Relaxed point defects in Zn2WO4 (C2/c)

Each is one defect in a periodic cell, named by the atoms that it adds and removes. Nearby atoms may have rearranged, and its site needn't be the most stable one. Unless it was free, the lattice is the bulk crystal's, which may come from another functional.

Sn in place of one W atom (O40SnW9Zn20, charge -2), loosely relaxed in r2SCAN:
70
Lattice="0.0965 -5.4507 -8.6601 0.0965 5.4507 -8.6601 9.9551 0 -4.3557" pbc="T T T"
O 6.047 0.588 -18.815
Zn 9.329 -1.282 -17.522
Zn 6.923 1.324 -17.195
O 5.042 -0.521 -16.643
W 3.648 1.14 -16.251
O 2.274 -0.52 -15.871
Zn 0.391 1.288 -15.317
Zn 8.295 1.269 -15.318
Zn 5.902 -1.32 -15.035
O 4.029 0.554 -14.483
O 4.015 -2.228 -14.439
O 7.923 3.195 -14.424
W 2.651 -1.121 -14.109
O 1.321 -2.253 -13.758
O 9.238 -2.309 -13.832
O 9.159 0.424 -13.814
O 1.265 0.529 -13.705
O 5.229 3.225 -13.745
Zn 7.357 -1.217 -13.212
Zn 8.855 -4.155 -12.873
Zn 4.842 1.248 -12.802
O 6.951 -3.194 -12.267
O 3.047 -0.535 -12.34
O 2.968 2.241 -12.251
O 6.971 4.932 -12.314
W 5.6 -4.308 -11.932
W 1.624 1.102 -11.919
Sn 9.551 1.111 -11.937
O 4.246 -3.184 -11.629
O 0.286 -0.573 -11.571
O 0.28 2.226 -11.595
O 8.023 2.293 -11.615
O 8.138 -0.595 -11.516
Zn 6.387 1.337 -11.066
Zn 2.316 -4.122 -10.984
Zn 7.902 4.041 -10.758
Zn 3.852 -1.279 -10.668
O 2.033 0.525 -10.172
O 1.983 -2.228 -10.102
O 9.953 0.417 -10.066
O 5.915 3.238 -10.05
O 9.859 -2.32 -10.044
W 0.591 -1.127 -9.767
W 8.554 -1.134 -9.759
W 4.573 4.361 -9.762
O 3.234 3.237 -9.476
O 3.202 -4.862 -9.37
O 7.161 -2.232 -9.429
O 7.118 0.52 -9.352
Zn 5.292 -1.283 -8.844
Zn 1.232 4.041 -8.758
Zn 2.762 1.337 -8.454
O 1.02 -0.59 -8.011
O 8.86 -0.581 -7.956
O 4.907 -3.188 -7.891
O 8.88 2.217 -7.931
O 1.125 2.293 -7.904
W 7.529 1.099 -7.608
O 2.201 -3.195 -7.26
O 6.188 2.241 -7.279
O 6.106 -0.536 -7.184
Zn 4.309 1.24 -6.722
Zn 9.775 -1.284 -6.364
Zn 1.786 -1.215 -6.307
O 7.885 0.528 -5.82
W 6.498 -1.122 -5.413
O 5.121 0.555 -5.039
Zn 3.243 -1.314 -4.487
Zn 0.858 1.269 -4.206
O 4.109 -0.519 -2.882
